Relaxed structures from a DFT study of Si substituting for Ru at the coincidence interface of RuAl(110) with N-terminated TiN(111)

They can include metastable forms and reference structures, such as a clean host or a free molecule. Learned potentials proposed many of the starting structures, and made any amorphous part.

A periodic cell (Al78N84Ru77SiTi63), relaxed in r2SCAN with the first 68 atoms held:
303
Lattice="-2.9827 8.4365 0 -17.8964 -4.2182 0 0.0428 -0.6317 20.9972" pbc="T T T"
Ti -6.276 -0.769 17.341
Ti -1.321 0.802 17.264
Ti -15.205 1.019 17.34
Ti -4.257 1.421 17.283
Ti -18.213 1.636 17.342
Ti -11.225 5.445 17.327
Ti -3.301 6.458 17.33
Ti -16.229 -4.036 17.393
Ti -11.24 -2.417 17.398
Ti -17.233 -1.185 17.447
Ti -9.238 -0.168 17.371
Ti -12.188 0.432 17.402
Ti -7.21 2.055 17.411
Ti -16.2 3.789 17.416
Ti -5.223 4.242 17.444
Ti -8.235 4.855 17.353
Ti -6.272 7.06 17.384
Ti -14.247 -1.791 17.511
Ti -10.185 2.658 17.452
Ti -13.209 3.204 17.458
Ti -2.273 3.633 17.485
N -17.883 -4.485 18.329
N -19.894 1.172 18.316
N -3.921 3.05 18.325
N -17.866 3.3 18.32
N -6.909 3.782 18.322
N -18.877 -1.853 18.401
N -2.942 0.342 18.428
N -14.887 2.618 18.404
N -9.933 4.431 18.433
N -4.916 5.973 18.383
N -15.898 -2.361 18.492
N -10.828 -0.698 18.526
N -16.986 0.495 18.493
N -5.899 0.877 18.505
N -8.864 1.602 18.53
N -11.845 2.06 18.506
N -12.892 4.904 18.521
N -12.853 -2.908 18.565
N -7.933 -1.406 18.616
N -13.88 -0.031 18.613
N -7.905 6.545 18.618
Ru -12.301 -0.96 19.931
Ru -15.267 -0.964 19.99
Ru -9.402 -0.799 20.03
Ru -6.415 -0.804 19.986
Al -1.974 1.276 20.005
Ru -18.279 -0.886 20.083
Ru -3.489 -0.833 20.1
Al -13.861 1.266 20.127
Ru -9.4 3.31 20.069
Ru -12.399 3.364 20.076
Al -10.833 5.459 20.068
Al -16.813 -3.007 20.161
Al -10.811 -3.02 20.215
Al -19.839 1.221 20.199
Al -16.813 1.253 20.227
Al -10.934 1.277 20.153
Al -7.927 1.266 20.227
Al -4.974 1.277 20.187
Ru -18.278 3.332 20.22
Ru -3.528 3.348 20.229
Ru -15.349 3.351 20.187
Ru -6.46 3.392 20.171
Al -7.901 5.463 20.235
Al -4.966 5.511 20.235
Ru -3.383 7.598 20.181
Al -13.825 -3.034 20.267
Ru -18.415 -2.369 1.167
Ru -15.419 -2.367 1.215
Ru -12.388 -2.339 1.224
Al -16.88 -0.264 1.244
Al -13.914 -0.266 1.245
Ru -15.368 1.825 1.177
Ru -12.416 1.826 1.156
Ru -9.448 1.819 1.208
Ru -18.376 1.852 1.205
Ru -6.458 1.851 1.217
Ru -3.458 1.883 1.181
Al -13.865 3.965 1.242
Al -10.921 3.954 1.203
Ru -12.384 6.106 1.177
Ru -9.46 6.084 1.15
Ru -6.478 6.083 1.244
Ru -3.481 6.071 1.213
Al -10.934 -0.252 1.27
Al -2.03 -0.251 1.26
Al -7.913 -0.25 1.28
Al -4.967 -0.242 1.272
Al -19.904 3.958 1.308
Al -16.877 3.964 1.304
Al -7.972 3.959 1.264
Al -4.99 3.974 1.348
Al -1.938 3.972 1.265
Al -16.922 -2.379 3.327
Al -13.913 -2.372 3.327
Al -10.908 -2.376 3.319
Ru -15.414 -0.27 3.337
Ru -12.428 -0.255 3.343
Al -19.875 1.849 3.341
Al -16.893 1.841 3.321
Al -13.902 1.843 3.323
Al -10.939 1.836 3.332
Al -7.941 1.833 3.339
Al -1.995 1.846 3.328
Al -4.947 1.85 3.339
Ru -15.403 3.946 3.318
Ru -12.407 3.947 3.318
Ru -9.433 3.944 3.305
Al -10.913 6.057 3.311
Al -7.967 6.06 3.326
Al -4.969 6.058 3.346
Ru -18.387 -0.27 3.353
Ru -9.428 -0.276 3.356
Ru -6.443 -0.263 3.352
Ru -3.48 -0.26 3.359
Ru -6.47 3.945 3.379
Ru -18.388 3.956 3.367
Ru -3.46 3.951 3.372
Ru -3.496 8.174 3.358
Ru -18.416 -2.388 5.449
Ru -15.41 -2.396 5.432
Ru -12.413 -2.393 5.41
Al -10.939 -0.27 5.435
Ru -15.411 1.831 5.438
Ru -9.427 1.835 5.426
Al -13.952 3.947 5.37
Al -10.89 3.936 5.379
Ru -12.406 6.026 5.428
Ru -9.442 6.043 5.436
Ru -6.467 6.047 5.445
Al -16.91 -0.285 5.477
Al -13.926 -0.278 5.45
Al -7.914 -0.272 5.461
Al -4.971 -0.277 5.481
Al -2.012 -0.28 5.47
Ru -18.385 1.833 5.461
Ru -6.437 1.839 5.468
Ru -3.481 1.838 5.483
Ru -12.437 1.889 5.49
Al -19.888 3.941 5.457
Al -16.864 3.937 5.469
Al -7.967 3.937 5.466
Al -4.954 3.946 5.477
Al -1.989 3.945 5.488
Ru -3.477 6.05 5.453
Al -10.996 -2.319 7.443
Al -10.83 1.707 7.45
Al -16.946 -2.419 7.487
Al -13.869 -2.409 7.477
Ru -9.41 -0.37 7.548
Al -14.057 1.7 7.524
Al -19.872 1.83 7.548
Al -7.917 1.81 7.508
Al -7.988 6.029 7.524
Al -4.969 6.033 7.536
Al -10.83 6.084 7.486
Ru -18.429 -0.263 7.633
Ru -15.444 -0.336 7.606
Ru -12.438 -0.259 7.57
Ru -3.506 -0.317 7.625
Ru -0.526 -0.321 7.572
Al -16.904 1.826 7.551
Al -4.966 1.835 7.594
Al -2.021 1.819 7.566
Ru -18.36 3.929 7.574
Ru -15.242 3.913 7.623
Ru -9.522 3.917 7.594
Ru -6.458 3.959 7.591
Ru -3.48 3.96 7.649
Ru -6.425 -0.284 7.657
Si -12.512 3.841 7.746
Ru -12.351 1.948 9.43
Ru -12.453 5.698 9.383
Al -19.908 3.966 9.521
Ru -18.387 -2.443 9.63
Ru -15.453 -2.397 9.566
Ru -12.477 -2.441 9.608
Al -10.9 -0.377 9.555
Al -7.984 -0.405 9.572
Al -16.946 -0.338 9.587
Al -13.889 -0.263 9.605
Al -2.061 -0.268 9.592
Ru -9.36 1.728 9.601
Al -16.921 3.942 9.599
Al -7.933 3.875 9.554
Al -4.924 3.871 9.64
Al -5.015 -0.305 9.736
Ru -15.501 1.807 9.736
Ru -6.452 1.833 9.723
Ru -3.447 1.799 9.73
Al -1.979 3.881 9.696
Ru -18.483 1.909 9.811
Al -10.773 3.807 9.776
Ru -6.452 5.941 9.771
Ru -9.461 5.96 9.824
Ru -3.55 6.104 9.852
Al -14.016 3.863 9.989
N -0.008 -0.289 11.218
N -1.977 5.242 11.182
N -7.909 6.628 11.172
N -7.866 -1.309 11.276
N -2.946 0.296 11.284
N -16.737 0.505 11.28
N -3.996 3.142 11.291
N -17.839 3.343 11.294
N -6.972 3.626 11.257
N -5.013 5.928 11.269
N -18.853 -1.605 11.377
N -10.911 -0.74 11.416
N -5.898 0.788 11.377
N -11.929 2.208 11.418
N -14.87 2.831 11.426
N -9.935 4.368 11.373
N -12.9 4.883 11.375
N -12.85 -2.963 11.475
N -15.868 -2.295 11.463
N -13.843 -0.168 11.485
N -8.938 1.452 11.488
Ti -9.55 -1.844 12.323
Ti -10.619 0.999 12.345
Ti -13.543 1.58 12.308
Ti -2.634 2.004 12.339
Ti -5.652 2.566 12.35
Ti -19.492 2.793 12.288
Ti -14.527 -3.404 12.383
Ti -17.54 -2.791 12.38
Ti -7.598 0.378 12.434
Ti -16.511 2.174 12.369
Ti -8.622 3.168 12.387
Ti -3.646 4.784 12.393
Ti -6.598 5.387 12.439
Ti -4.601 7.632 12.408
Ti -12.535 -1.241 12.456
Ti -15.525 -0.642 12.469
Ti -4.614 -0.225 12.472
Ti -18.542 -0.022 12.453
Ti -9.569 6.006 12.479
Ti -11.589 3.806 12.556
Ti -14.532 4.422 12.605
N -1.309 0.858 13.638
N -18.193 1.67 13.627
N -2.295 3.666 13.645
N -5.273 4.239 13.637
N -3.284 6.464 13.606
N -6.273 7.045 13.649
N -16.221 -4.004 13.66
N -14.205 -1.801 13.739
N -17.196 -1.164 13.687
N -6.265 -0.775 13.704
N -9.245 -0.178 13.711
N -12.22 0.444 13.727
N -15.197 1.053 13.699
N -4.279 1.452 13.66
N -7.255 2.037 13.686
N -10.236 2.636 13.719
N -16.206 3.844 13.74
N -8.243 4.847 13.664
N -11.234 5.486 13.7
N -11.215 -2.364 13.75
N -13.21 3.228 13.754
Ti -17.866 -4.537 14.817
Ti -2.963 0.27 14.843
Ti -15.882 -2.3 14.929
Ti -18.872 -1.703 14.864
Ti -7.911 -1.312 14.909
Ti -10.859 -0.72 14.922
Ti -13.874 -0.125 14.937
Ti -16.87 0.501 14.899
Ti -5.939 0.892 14.899
Ti -19.861 1.13 14.855
Ti -8.913 1.516 14.928
Ti -11.905 2.105 14.941
Ti -14.855 2.698 14.938
Ti -3.937 3.119 14.857
Ti -17.854 3.304 14.86
Ti -6.923 3.719 14.876
Ti -9.885 4.333 14.919
Ti -4.972 5.933 14.867
Ti -7.927 6.539 14.903
Ti -12.903 -2.895 14.988
Ti -12.876 4.959 14.963
N -1.638 -0.848 16.047
N -14.537 -3.429 16.13
N -17.536 -2.845 16.06
N -4.613 -0.252 16.106
N -18.536 -0.054 16.099
N -7.591 0.378 16.146
N -2.629 1.984 16.053
N -16.544 2.167 16.107
N -5.6 2.587 16.085
N -19.528 2.798 16.051
N -8.578 3.19 16.122
N -11.556 3.77 16.142
N -3.617 4.782 16.058
N -6.588 5.402 16.084
N -9.565 6.009 16.113
N -9.566 -1.82 16.157
N -12.555 -1.244 16.19
N -15.547 -0.672 16.166
N -10.561 0.98 16.157
N -13.545 1.547 16.153
N -14.531 4.367 16.16

A periodic cell (Al78N84Ru77SiTi63), relaxed in r2SCAN with the first 68 atoms held:
303
Lattice="-2.9827 8.4365 0 -17.8964 -4.2182 0 0.0428 -0.6317 20.9972" pbc="T T T"
Ti -6.276 -0.769 17.341
Ti -1.321 0.802 17.264
Ti -15.205 1.019 17.34
Ti -4.257 1.421 17.283
Ti -18.213 1.636 17.342
Ti -11.225 5.445 17.327
Ti -3.301 6.458 17.33
Ti -16.229 -4.036 17.393
Ti -11.24 -2.417 17.398
Ti -17.233 -1.185 17.447
Ti -9.238 -0.168 17.371
Ti -12.188 0.432 17.402
Ti -7.21 2.055 17.411
Ti -16.2 3.789 17.416
Ti -5.223 4.242 17.444
Ti -8.235 4.855 17.353
Ti -6.272 7.06 17.384
Ti -14.247 -1.791 17.511
Ti -10.185 2.658 17.452
Ti -13.209 3.204 17.458
Ti -2.273 3.633 17.485
N -17.883 -4.485 18.329
N -19.894 1.172 18.316
N -3.921 3.05 18.325
N -17.866 3.3 18.32
N -6.909 3.782 18.322
N -18.877 -1.853 18.401
N -2.942 0.342 18.428
N -14.887 2.618 18.404
N -9.933 4.431 18.433
N -4.916 5.973 18.383
N -15.898 -2.361 18.492
N -10.828 -0.698 18.526
N -16.986 0.495 18.493
N -5.899 0.877 18.505
N -8.864 1.602 18.53
N -11.845 2.06 18.506
N -12.892 4.904 18.521
N -12.853 -2.908 18.565
N -7.933 -1.406 18.616
N -13.88 -0.031 18.613
N -7.905 6.545 18.618
Ru -12.301 -0.96 19.931
Ru -15.267 -0.964 19.99
Ru -9.402 -0.799 20.03
Ru -6.415 -0.804 19.986
Al -1.974 1.276 20.005
Ru -18.279 -0.886 20.083
Ru -3.489 -0.833 20.1
Al -13.861 1.266 20.127
Ru -9.4 3.31 20.069
Ru -12.399 3.364 20.076
Al -10.833 5.459 20.068
Al -16.813 -3.007 20.161
Al -10.811 -3.02 20.215
Al -19.839 1.221 20.199
Al -16.813 1.253 20.227
Al -10.934 1.277 20.153
Al -7.927 1.266 20.227
Al -4.974 1.277 20.187
Ru -18.278 3.332 20.22
Ru -3.528 3.348 20.229
Ru -15.349 3.351 20.187
Ru -6.46 3.392 20.171
Al -7.901 5.463 20.235
Al -4.966 5.511 20.235
Ru -3.383 7.598 20.181
Al -13.825 -3.034 20.267
Ru -18.4 -2.333 1.162
Ru -15.398 -2.332 1.213
Ru -12.37 -2.305 1.225
Al -16.857 -0.229 1.24
Al -13.889 -0.231 1.243
Ru -18.358 1.889 1.201
Ru -15.35 1.862 1.181
Ru -12.399 1.865 1.164
Ru -9.439 1.863 1.215
Ru -6.451 1.89 1.223
Ru -3.448 1.917 1.177
Al -13.848 4.002 1.25
Al -10.907 3.995 1.215
Ru -12.373 6.144 1.186
Ru -9.453 6.123 1.156
Ru -6.473 6.116 1.246
Ru -3.462 6.103 1.197
Al -10.912 -0.215 1.272
Al -7.901 -0.211 1.29
Al -4.957 -0.206 1.278
Al -2.018 -0.216 1.255
Al -19.887 3.997 1.299
Al -16.848 4 1.315
Al -7.97 3.997 1.284
Al -4.985 4.009 1.347
Al -1.918 4.006 1.26
Al -16.884 -2.305 3.313
Al -13.873 -2.302 3.33
Al -10.875 -2.296 3.332
Ru -18.351 -0.195 3.342
Ru -15.374 -0.193 3.331
Ru -12.387 -0.186 3.349
Ru -0.474 -0.186 3.345
Al -19.842 1.919 3.328
Al -16.858 1.918 3.317
Al -13.869 1.918 3.327
Al -10.902 1.919 3.345
Al -4.934 1.917 3.346
Al -1.961 1.914 3.319
Ru -12.378 4.03 3.333
Al -10.892 6.14 3.341
Al -7.967 6.131 3.336
Al -4.907 6.126 3.295
Ru -9.401 -0.183 3.378
Ru -6.427 -0.187 3.371
Ru -3.454 -0.19 3.357
Al -7.919 1.918 3.362
Ru -18.354 4.031 3.36
Ru -15.35 4.028 3.351
Ru -9.429 4.026 3.35
Ru -6.447 4.017 3.384
Ru -3.426 4.017 3.355
Ru -18.352 -2.274 5.427
Ru -15.359 -2.275 5.422
Ru -12.372 -2.267 5.437
Ru -9.41 -2.265 5.448
Al -13.879 -0.151 5.449
Ru -18.341 1.946 5.446
Ru -15.374 1.954 5.432
Ru -12.379 1.97 5.446
Al -19.831 4.055 5.45
Ru -6.356 6.156 5.354
Ru -3.422 6.158 5.436
Al -16.854 -0.163 5.457
Al -7.893 -0.158 5.511
Al -4.937 -0.172 5.489
Al -1.944 -0.155 5.455
Al -10.879 -0.138 5.474
Ru -6.412 1.92 5.505
Ru -3.44 1.936 5.461
Ru -9.379 1.983 5.48
Al -4.9 4.029 5.455
Al -1.941 4.05 5.464
Al -16.839 4.063 5.466
Al -13.865 4.062 5.48
Al -10.897 4.075 5.505
Al -7.915 4.062 5.486
Ru -9.414 6.17 5.494
Al -7.695 6.164 7.33
Al -16.853 -2.252 7.47
Al -13.842 -2.236 7.5
Al -10.885 -2.227 7.53
Al -19.828 1.97 7.544
Al -16.876 1.976 7.539
Al -13.907 1.976 7.503
Al -10.843 2.016 7.499
Al -1.949 1.963 7.511
Al -11.033 6.203 7.548
Al -4.875 6.173 7.511
Ru -3.421 -0.172 7.607
Ru -0.443 -0.164 7.552
Ru -18.353 -0.123 7.592
Ru -15.365 -0.136 7.586
Ru -12.381 -0.11 7.563
Ru -9.371 -0.117 7.617
Al -4.914 1.929 7.589
Al -7.878 1.975 7.588
Ru -18.321 4.082 7.587
Ru -15.354 4.082 7.613
Ru -6.354 4.058 7.576
Ru -3.42 4.085 7.613
Ru -12.388 4.09 7.668
Ru -9.342 4.267 7.785
Ru -6.356 -0.314 7.862
Si -9.068 6.273 9.363
Al -10.908 -0.086 9.537
Al -19.873 4.125 9.539
Ru -12.426 -2.262 9.622
Ru -18.352 -2.23 9.599
Ru -15.435 -2.24 9.591
Al -16.871 -0.114 9.573
Al -13.859 -0.118 9.586
Al -1.914 -0.063 9.555
Ru -12.307 2.003 9.583
Al -7.709 4.019 9.599
Al -4.833 4.017 9.642
Al -1.927 4.072 9.605
Al -8.005 -0.12 9.717
Ru -15.362 2.019 9.652
Ru -9.378 2.025 9.68
Ru -6.363 1.967 9.731
Ru -3.355 1.969 9.674
Al -16.878 4.118 9.682
Al -10.905 4.197 9.691
Ru -6.262 6.171 9.735
Ru -9.558 -2.205 9.829
Al -4.784 -0.036 9.849
Ru -18.408 2.058 9.77
Al -13.875 4.063 9.774
Ru -3.47 6.241 9.873
N -8.122 6.54 10.904
N -0.033 -0.345 11.22
N -3.092 0.264 11.163
N -19.832 1.018 11.182
N -8.006 -1.331 11.254
N -10.907 -0.83 11.309
N -3.999 3.127 11.299
N -17.848 3.355 11.318
N -6.999 3.568 11.31
N -4.981 5.824 11.274
N -12.88 -3.011 11.439
N -18.868 -1.689 11.415
N -16.81 0.417 11.391
N -5.938 0.776 11.371
N -14.894 2.796 11.432
N -10.016 4.217 11.372
N -12.939 4.834 11.382
N -15.894 -2.353 11.477
N -13.875 -0.206 11.473
N -8.915 1.356 11.464
N -11.942 2.083 11.5
Ti -13.602 1.537 12.331
Ti -2.647 1.978 12.34
Ti -16.545 2.141 12.329
Ti -19.515 2.752 12.266
Ti -14.532 -3.436 12.42
Ti -17.546 -2.834 12.389
Ti -12.553 -1.287 12.439
Ti -10.623 0.925 12.365
Ti -5.65 2.53 12.368
Ti -8.673 3.123 12.405
Ti -3.661 4.742 12.411
Ti -6.618 5.298 12.393
Ti -9.655 5.946 12.35
Ti -4.626 7.564 12.368
Ti -9.595 -1.894 12.478
Ti -15.54 -0.677 12.459
Ti -4.663 -0.242 12.501
Ti -18.531 -0.072 12.464
Ti -7.617 0.321 12.497
Ti -11.634 3.733 12.518
Ti -14.568 4.356 12.581
N -1.342 0.802 13.627
N -18.213 1.64 13.637
N -2.313 3.628 13.648
N -5.302 4.217 13.63
N -8.268 4.819 13.621
N -3.3 6.439 13.597
N -6.301 7.009 13.599
N -16.235 -4.037 13.678
N -14.214 -1.824 13.743
N -17.214 -1.209 13.704
N -6.294 -0.837 13.664
N -9.275 -0.208 13.735
N -12.229 0.39 13.736
N -15.216 1.017 13.712
N -4.309 1.408 13.653
N -7.278 2.001 13.701
N -10.251 2.589 13.726
N -16.224 3.815 13.742
N -11.246 5.433 13.69
N -11.244 -2.394 13.752
N -13.235 3.197 13.758
Ti -17.882 -4.559 14.807
Ti -2.983 0.236 14.829
Ti -5.005 5.921 14.849
Ti -15.895 -2.324 14.939
Ti -18.898 -1.73 14.869
Ti -7.905 -1.342 14.909
Ti -10.883 -0.743 14.936
Ti -13.874 -0.156 14.933
Ti -16.877 0.471 14.902
Ti -5.968 0.855 14.903
Ti -19.881 1.095 14.862
Ti -11.913 2.071 14.943
Ti -14.875 2.674 14.939
Ti -3.956 3.081 14.859
Ti -17.863 3.279 14.867
Ti -6.939 3.683 14.877
Ti -9.908 4.321 14.892
Ti -7.952 6.506 14.857
Ti -12.893 -2.914 14.983
Ti -8.929 1.469 14.954
Ti -12.886 4.92 14.96
N -1.653 -0.862 16.042
N -19.541 2.78 16.048
N -14.543 -3.446 16.129
N -17.541 -2.863 16.061
N -4.621 -0.277 16.097
N -18.548 -0.071 16.1
N -2.641 1.962 16.051
N -16.553 2.15 16.109
N -5.616 2.57 16.084
N -8.589 3.178 16.116
N -11.565 3.752 16.142
N -3.63 4.765 16.052
N -6.606 5.388 16.073
N -9.57 5.986 16.106
N -9.573 -1.842 16.158
N -12.564 -1.258 16.196
N -15.551 -0.685 16.168
N -7.595 0.357 16.154
N -10.574 0.966 16.164
N -13.555 1.531 16.153
N -14.536 4.349 16.164

A slab (Al78N84Ru77SiTi63), relaxed in r2SCAN with the first 68 atoms held:
303
Lattice="-2.9827 8.4365 0 -17.8964 -4.2182 0 0 0 32.23" pbc="T T F"
Ti -1.321 0.802 12.336
Ti -6.276 -0.769 12.412
Ti -9.238 -0.168 12.442
Ti -15.205 1.019 12.412
Ti -4.257 1.421 12.355
Ti -18.213 1.636 12.414
Ti -8.235 4.855 12.425
Ti -11.225 5.445 12.398
Ti -3.301 6.458 12.401
Ti -11.24 -2.417 12.469
Ti -17.233 -1.185 12.519
Ti -12.188 0.432 12.473
Ti -7.21 2.055 12.483
Ti -10.185 2.658 12.524
Ti -13.209 3.204 12.53
Ti -16.2 3.789 12.487
Ti -5.223 4.242 12.515
Ti -19.212 4.401 12.464
Ti -6.272 7.06 12.455
Ti -14.247 -1.791 12.582
Ti -2.273 3.633 12.556
N -3.921 3.05 13.396
N -17.866 3.3 13.392
N -6.909 3.782 13.394
N -1.998 5.39 13.387
N -2.969 8.17 13.4
N -2.942 0.342 13.499
N -0.981 2.365 13.473
N -14.887 2.618 13.476
N -9.933 4.431 13.505
N -4.916 5.973 13.455
N -12.853 -2.908 13.636
N -15.898 -2.361 13.563
N -10.828 -0.698 13.597
N -16.986 0.495 13.564
N -5.899 0.877 13.577
N -8.864 1.602 13.601
N -11.845 2.06 13.577
N -12.892 4.904 13.593
N -7.933 -1.406 13.687
N -13.88 -0.031 13.684
N -7.905 6.545 13.69
Ru -12.301 -0.96 15.003
Ru -15.267 -0.964 15.062
Ru -9.402 -0.799 15.101
Ru -6.415 -0.804 15.058
Al -1.974 1.276 15.077
Ru -9.4 3.31 15.141
Ru -12.399 3.364 15.148
Al -10.833 5.459 15.139
Al -16.813 -3.007 15.232
Ru -18.279 -0.886 15.155
Al -13.861 1.266 15.199
Al -10.934 1.277 15.225
Ru -6.46 3.392 15.242
Ru -6.472 7.604 15.171
Al -13.825 -3.034 15.338
Al -16.813 1.253 15.299
Al -7.927 1.266 15.298
Al -4.974 1.277 15.258
Ru -18.278 3.332 15.291
Ru -3.528 3.348 15.3
Ru -15.349 3.351 15.258
Al -13.794 5.417 15.286
Al -1.943 5.439 15.27
Al -7.901 5.463 15.307
Al -4.966 5.511 15.307
Ru -3.383 7.598 15.253
Si -14.185 -1.76 5.539
N -15.684 -2.254 6.433
N -13.01 -2.797 6.454
N -7.932 -1.298 6.537
N -13.896 -0.234 6.469
N -2.943 0.315 6.493
N -5.942 0.915 6.519
N -8.924 1.515 6.546
N -11.92 2.091 6.547
N -0.911 2.516 6.498
N -14.866 2.716 6.529
N -3.933 3.122 6.508
N -6.933 3.725 6.521
N -9.936 4.315 6.543
N -12.927 4.928 6.535
N -1.938 5.33 6.507
N -4.929 5.944 6.503
N -7.93 6.535 6.516
N -2.907 8.173 6.485
N -10.92 -0.701 6.604
N -16.829 0.491 6.579
N -17.835 3.339 6.58
Ti -17.468 -2.794 7.213
Ti -2.6 2.011 7.245
Ti -4.59 7.648 7.233
Ti -9.554 -1.814 7.321
Ti -4.608 -0.197 7.255
Ti -18.532 0 7.292
Ti -7.585 0.405 7.3
Ti -10.55 1.021 7.338
Ti -13.552 1.577 7.288
Ti -16.52 2.204 7.319
Ti -5.596 2.618 7.271
Ti -19.524 2.8 7.272
Ti -8.583 3.222 7.296
Ti -11.587 3.806 7.306
Ti -14.567 4.43 7.261
Ti -3.614 4.822 7.266
Ti -6.591 5.427 7.265
Ti -9.579 6.02 7.281
Ti -12.443 -1.185 7.537
Ti -15.602 -0.55 7.511
Ti -17.529 4.916 7.545
N -11.258 -2.397 8.821
N -17.166 -1.2 8.797
N -6.273 -0.773 8.805
N -9.255 -0.169 8.838
N -12.25 0.428 8.838
N -1.285 0.829 8.768
N -15.186 1.021 8.819
N -4.276 1.432 8.787
N -18.178 1.619 8.826
N -7.261 2.035 8.82
N -10.253 2.627 8.834
N -13.222 3.23 8.813
N -2.257 3.643 8.778
N -16.185 3.848 8.803
N -5.267 4.248 8.783
N -19.178 4.46 8.785
N -8.263 4.841 8.803
N -11.257 5.444 8.816
N -3.259 6.454 8.777
N -6.265 7.053 8.784
N -14.208 -1.793 8.905
Ti -2.953 0.287 9.867
Ti -5.954 0.899 9.934
Ti -0.948 2.508 9.904
Ti -3.949 3.1 9.934
Ti -6.923 3.718 9.947
Ti -9.917 4.325 9.947
Ti -1.949 5.309 9.929
Ti -4.971 5.924 9.925
Ti -7.961 6.53 9.938
Ti -2.908 8.125 9.87
Ti -15.846 -2.31 10.034
Ti -7.936 -1.31 9.965
Ti -10.858 -0.71 10.019
Ti -13.849 -0.138 10.044
Ti -16.856 0.497 9.982
Ti -8.909 1.51 9.999
Ti -11.906 2.101 9.982
Ti -14.896 2.703 9.952
Ti -17.846 3.272 9.977
Ti -12.918 4.932 9.954
Ti -12.883 -2.902 10.056
N -17.526 -2.858 11.134
N -2.613 1.967 11.113
N -19.532 2.784 11.125
N -3.611 4.773 11.127
N -6.592 5.404 11.142
N -4.626 7.589 11.103
N -9.57 -1.846 11.209
N -15.543 -0.672 11.248
N -4.611 -0.252 11.154
N -18.528 -0.071 11.174
N -7.583 0.371 11.207
N -10.566 0.986 11.227
N -13.545 1.556 11.215
N -16.529 2.159 11.188
N -5.599 2.583 11.152
N -8.592 3.198 11.183
N -11.57 3.769 11.194
N -14.525 4.355 11.218
N -17.51 4.985 11.213
N -9.572 6 11.16
N -12.556 -1.252 11.268
Ru -12.371 1.203 17.228
Ru -0.468 1.235 17.236
Ru -3.413 1.263 17.247
Ru -9.419 5.468 17.225
Ru -15.366 -2.991 17.287
Al -16.829 -0.884 17.317
Al -13.865 -0.891 17.31
Al -10.892 -0.875 17.328
Al -7.873 -0.867 17.343
Al -4.925 -0.86 17.338
Ru -18.327 1.235 17.277
Ru -15.32 1.204 17.252
Ru -9.407 1.205 17.277
Ru -6.418 1.235 17.289
Al -13.825 3.344 17.317
Al -10.877 3.337 17.271
Al -7.936 3.342 17.34
Al -1.888 3.355 17.337
Ru -15.325 5.469 17.303
Ru -12.342 5.485 17.253
Ru -6.436 5.465 17.316
Ru -3.435 5.451 17.284
Al -4.964 7.568 17.326
Al -19.858 3.341 17.376
Al -16.818 3.342 17.389
Al -4.947 3.356 17.413
Al -16.858 -2.981 19.399
Al -13.868 -2.989 19.419
Ru -18.33 -0.869 19.425
Ru -15.35 -0.877 19.408
Ru -12.375 -0.876 19.418
Ru -9.391 -0.875 19.422
Ru -6.406 -0.867 19.421
Al -19.825 1.243 19.412
Al -16.835 1.238 19.402
Al -13.855 1.235 19.398
Al -10.89 1.232 19.398
Al -7.909 1.235 19.413
Al -4.907 1.245 19.398
Al -1.935 1.243 19.383
Ru -15.337 3.342 19.426
Ru -12.356 3.341 19.384
Ru -9.407 3.342 19.4
Ru -6.43 3.342 19.442
Ru -3.415 3.347 19.435
Ru -18.342 3.352 19.438
Al -13.84 5.449 19.407
Al -10.874 5.457 19.398
Al -7.927 5.455 19.403
Al -4.922 5.454 19.416
Ru -6.412 7.57 19.423
Ru -3.44 7.572 19.43
Al -16.834 -0.874 21.535
Al -13.873 -0.879 21.534
Al -10.877 -0.874 21.522
Al -7.897 -0.869 21.523
Al -4.921 -0.867 21.527
Ru -18.331 1.236 21.526
Ru -15.351 1.239 21.522
Ru -12.372 1.231 21.52
Ru -9.392 1.235 21.525
Ru -6.407 1.241 21.529
Ru -3.428 1.245 21.522
Ru -0.449 1.24 21.518
Al -19.826 3.35 21.536
Al -16.846 3.349 21.53
Al -13.845 3.341 21.511
Al -10.884 3.342 21.512
Al -7.917 3.347 21.523
Al -4.919 3.353 21.523
Al -1.931 3.355 21.529
Ru -15.345 5.455 21.52
Ru -12.362 5.454 21.523
Ru -9.395 5.457 21.529
Ru -6.42 5.457 21.526
Ru -3.427 5.46 21.526
Al -4.927 7.567 21.529
Ru -15.358 -2.982 21.559
Al -16.869 -2.976 23.626
Al -13.841 -2.983 23.622
Ru -18.343 -0.872 23.614
Ru -12.364 -0.879 23.612
Ru -9.381 -0.869 23.618
Ru -6.409 -0.867 23.62
Al -16.842 1.238 23.637
Al -13.849 1.238 23.632
Al -10.881 1.234 23.626
Al -7.897 1.24 23.631
Al -4.918 1.241 23.637
Al -1.944 1.243 23.618
Ru -15.344 3.349 23.607
Ru -12.362 3.346 23.614
Ru -9.393 3.344 23.615
Ru -6.413 3.352 23.615
Ru -3.435 3.352 23.619
Al -13.849 5.454 23.616
Al -10.88 5.457 23.64
Al -7.908 5.457 23.635
Al -4.923 5.462 23.624
Al -1.944 5.456 23.63
Ru -6.418 7.568 23.619
Ru -3.433 7.574 23.613
Ru -15.352 -0.884 23.683
Ru -18.338 3.359 23.68
Al -10.863 -0.854 25.698
Al -7.9 -0.871 25.707
Al -4.916 -0.869 25.707
Al -16.921 -0.814 25.692
Al -13.784 -0.836 25.691
Ru -15.332 1.201 25.727
Ru -9.385 1.244 25.724
Ru -6.406 1.237 25.73
Ru -3.418 1.246 25.727
Ru -0.485 1.246 25.701
Ru -18.356 1.286 25.726
Ru -12.341 1.251 25.733
Al -19.909 3.317 25.691
Al -16.768 3.298 25.688
Al -13.851 3.318 25.697
Al -7.902 3.348 25.705
Al -4.928 3.337 25.705
Al -10.873 3.361 25.705
Al -1.943 3.384 25.7
Ru -6.415 5.448 25.723
Ru -3.455 5.447 25.729
Ru -15.313 5.451 25.698
Ru -12.38 5.454 25.729
Ru -9.394 5.46 25.734
Al -4.936 7.55 25.698
